Relaxed structures: Fm-3m Al(111) on Pbcm PbO(100)

4 cells of Al(111) on 1 of PbO(100), with [1-21] along [001]; the film is strained by −2.2% and −3.0% in the plane and +2.2% along its normal. The learned potential PET-MAD placed the film on the substrate, for up to three pairs of terminations. DFT then relaxed up to 6 Å on each side of the interface, with the rest of the substrate held and the rest of the film rigid, and the same atoms of each slab alone.

The interface (Al24O16Pb16), relaxed in r2SCAN+rVV10:
56
Lattice="4.724 0 0 0 5.5022 0 0 0 50.4" pbc="T T F"
Pb 3.555 2.788 7.526
Pb 1.193 5.42 7.524
O 1.194 3.232 8.089
O 3.555 4.978 8.088
O 1.192 0.485 9.679
O 3.557 2.225 9.681
Pb 3.558 0.038 10.243
Pb 1.196 2.67 10.247
Pb 3.543 2.809 13.455
Pb 1.181 5.444 13.455
O 1.181 3.254 14.025
O 3.543 4.999 14.025
O 1.181 0.503 15.616
O 3.543 2.248 15.616
Pb 3.543 0.058 16.186
Pb 1.181 2.693 16.186
Pb 3.543 2.809 19.37
Pb 1.181 5.444 19.37
O 1.181 3.254 19.94
O 3.543 4.999 19.94
O 1.181 0.503 21.531
O 3.543 2.248 21.531
Pb 3.543 0.058 22.101
Pb 1.181 2.693 22.101
Pb 3.529 2.813 25.259
Pb 1.166 5.455 25.258
O 1.17 3.271 25.81
O 3.53 4.998 25.811
O 1.167 0.512 27.419
O 3.531 2.252 27.42
Pb 3.527 0.06 27.974
Pb 1.166 2.705 27.973
Al 1.14 0.692 31.231
Al 3.502 2.074 31.231
Al 1.139 3.448 31.201
Al 3.502 4.82 31.202
Al 2.741 0.694 33.569
Al 0.379 2.073 33.569
Al 2.745 3.45 33.564
Al 0.383 4.82 33.564
Al 4.345 0.696 35.902
Al 1.983 2.072 35.902
Al 4.345 3.447 35.902
Al 1.983 4.823 35.902
Al 1.195 0.696 38.249
Al 3.557 2.072 38.249
Al 1.195 3.447 38.249
Al 3.557 4.823 38.249
Al 2.78 0.691 40.596
Al 0.418 2.067 40.596
Al 2.78 3.442 40.596
Al 0.418 4.818 40.596
Al 4.359 0.688 42.962
Al 1.997 2.063 42.962
Al 4.359 3.439 42.962
Al 1.997 4.814 42.962

The strained slab of Fm-3m Al(111) alone (Al24), relaxed in r2SCAN+rVV10:
24
Lattice="4.724 0 0 0 5.5022 0 0 0 25.6" pbc="T T F"
Al 1.145 0.698 6.917
Al 3.505 2.073 6.917
Al 1.145 3.449 6.914
Al 3.507 4.824 6.914
Al 2.731 0.695 9.277
Al 0.369 2.071 9.279
Al 2.73 3.446 9.275
Al 0.369 4.822 9.276
Al 4.308 0.697 11.626
Al 1.946 2.072 11.626
Al 4.308 3.448 11.626
Al 1.946 4.823 11.626
Al 1.159 0.697 13.973
Al 3.521 2.072 13.973
Al 1.159 3.448 13.973
Al 3.521 4.823 13.973
Al 2.744 0.692 16.32
Al 0.382 2.067 16.32
Al 2.744 3.443 16.32
Al 0.382 4.818 16.32
Al 4.322 0.688 18.686
Al 1.96 2.064 18.686
Al 4.322 3.439 18.686
Al 1.96 4.815 18.686
